Relaxed point defects in Mn2SiAl3 (C2)

Each is one defect in a periodic cell, named by the atoms that it adds and removes. Nearby atoms may have rearranged, and its site needn't be the most stable one. Unless it was free, the lattice is the bulk crystal's, which may come from another functional.

One Mn vacancy (Al24Mn15Si8, net moment 2.4 μB), relaxed in r2SCAN:
47
Lattice="2.464 7.8585 -4.2567 9.2747 -0.0734 -0.4232 -4.2403 -0.1548 -8.4403" pbc="T T T"
Mn 6.264 5.537 -10.975
Al 3.977 4.179 -10.858
Mn 1.637 5.579 -10.752
Al 3.962 6.895 -10.817
Al -0.682 4.232 -10.656
Al -0.71 6.984 -10.711
Mn 7.306 3.916 -8.866
Al 2.677 1.312 -8.759
Si 5.004 2.538 -8.797
Si 7.304 6.488 -8.848
Mn 2.644 3.959 -8.656
Al 4.982 5.274 -8.742
Mn 0.37 -0.042 -8.641
Si 0.357 2.56 -8.595
Si 2.644 6.541 -8.605
Al -1.943 1.339 -8.472
Al 0.346 5.311 -8.538
Mn 8.377 5.616 -6.758
Mn 6.098 1.699 -6.699
Al 3.829 0.268 -6.645
Al 3.769 2.984 -6.593
Al 6.083 4.261 -6.64
Al 6.078 6.974 -6.627
Mn 1.462 1.673 -6.545
Mn 3.741 5.675 -6.532
Al -0.832 0.318 -6.4
Al -0.86 3.045 -6.36
Al 1.449 4.3 -6.41
Al 1.436 7.042 -6.351
Mn 7.12 -0.001 -4.641
Si 7.132 2.593 -4.572
Mn 9.421 3.942 -4.636
Si 9.365 6.49 -4.598
Al 4.796 1.353 -4.499
Mn 4.766 3.998 -4.46
Al 7.102 5.312 -4.529
Mn 2.48 0.061 -4.417
Si 2.476 2.651 -4.372
Si 4.846 6.556 -4.408
Al 0.189 1.398 -4.279
Al 2.454 5.428 -4.314
Mn 8.212 1.757 -2.52
Al 5.934 0.362 -2.398
Al 5.886 3.09 -2.376
Mn 3.556 1.756 -2.283
Al 1.255 0.381 -2.15
Al 1.254 3.092 -2.138

One Al vacancy (Al23Mn16Si8), relaxed in r2SCAN:
47
Lattice="2.464 7.8585 -4.2567 9.2747 -0.0734 -0.4232 -4.2403 -0.1548 -8.4403" pbc="T T T"
Mn 6.276 5.542 -10.98
Al 3.97 4.214 -10.865
Al 4.073 7.021 -10.85
Mn 1.641 5.598 -10.766
Al -0.656 4.24 -10.649
Al -0.775 7.019 -10.608
Mn 5.011 -0.052 -8.888
Mn 7.292 3.919 -8.883
Si 4.997 2.517 -8.801
Al 4.983 5.289 -8.762
Si 7.278 6.503 -8.841
Mn 2.672 3.945 -8.659
Mn 0.36 0 -8.638
Al 2.752 1.201 -8.557
Si 0.388 2.577 -8.59
Si 2.67 6.543 -8.644
Al -1.933 1.352 -8.516
Al 0.347 5.326 -8.536
Mn 6.138 1.691 -6.751
Mn 8.382 5.661 -6.761
Al 6.063 4.265 -6.651
Al 3.76 2.87 -6.59
Al 6.081 6.98 -6.596
Mn 1.391 1.738 -6.484
Mn 3.749 5.646 -6.548
Al -0.835 0.329 -6.4
Al -0.871 3.073 -6.373
Al 1.465 4.304 -6.431
Al 1.429 7.016 -6.423
Mn 9.421 3.984 -4.655
Mn 7.105 0.029 -4.648
Al 4.765 1.282 -4.613
Si 7.094 2.6 -4.582
Si 9.453 6.556 -4.624
Al 7.116 5.353 -4.536
Mn 2.454 0.08 -4.394
Si 2.481 2.634 -4.378
Mn 4.773 4 -4.448
Si 4.781 6.613 -4.38
Al 0.146 1.421 -4.273
Al 2.48 5.382 -4.315
Mn 8.205 1.746 -2.483
Al 5.933 0.416 -2.388
Al 5.901 3.082 -2.353
Mn 3.585 1.776 -2.315
Al 1.29 0.405 -2.182
Al 1.253 3.112 -2.154

One Si vacancy (Al24Mn16Si7, net moment 0.8 μB), relaxed in r2SCAN:
47
Lattice="2.464 7.8585 -4.2567 9.2747 -0.0734 -0.4232 -4.2403 -0.1548 -8.4403" pbc="T T T"
Mn 6.25 5.498 -10.952
Al 3.958 4.112 -10.826
Mn 1.61 5.566 -10.782
Al 3.945 6.847 -10.834
Al -0.667 4.187 -10.641
Al -0.703 6.898 -10.616
Mn 4.993 -0.123 -8.884
Al 2.84 1.392 -8.766
Mn 7.388 3.984 -8.844
Si 7.276 6.508 -8.816
Mn 2.55 4.01 -8.675
Al 4.985 5.162 -8.739
Mn 0.368 -0.022 -8.642
Si 0.365 2.554 -8.597
Si 2.663 6.539 -8.633
Al -2.031 1.395 -8.496
Al 0.347 5.333 -8.532
Mn 6.113 1.614 -6.665
Al 3.797 2.983 -6.651
Mn 8.388 5.615 -6.741
Al 3.791 0.268 -6.635
Mn 1.464 1.662 -6.556
Al 6.108 4.222 -6.636
Mn 3.745 5.631 -6.561
Al 6.066 6.946 -6.602
Al -0.851 0.308 -6.437
Al -0.867 3.009 -6.374
Al 1.437 4.255 -6.416
Al 1.425 6.97 -6.413
Mn 7.119 0 -4.639
Si 7.123 2.587 -4.596
Mn 9.421 3.956 -4.639
Si 9.428 6.568 -4.605
Al 4.794 1.355 -4.498
Al 7.119 5.328 -4.512
Mn 2.485 0.004 -4.432
Si 2.481 2.623 -4.372
Mn 4.765 4.012 -4.445
Si 4.762 6.602 -4.404
Al 0.191 1.386 -4.328
Al 2.458 5.337 -4.305
Mn 8.185 1.673 -2.615
Al 5.927 0.357 -2.375
Al 5.886 3.052 -2.378
Mn 3.579 1.747 -2.291
Al 1.278 0.398 -2.2
Al 1.219 3.083 -2.076
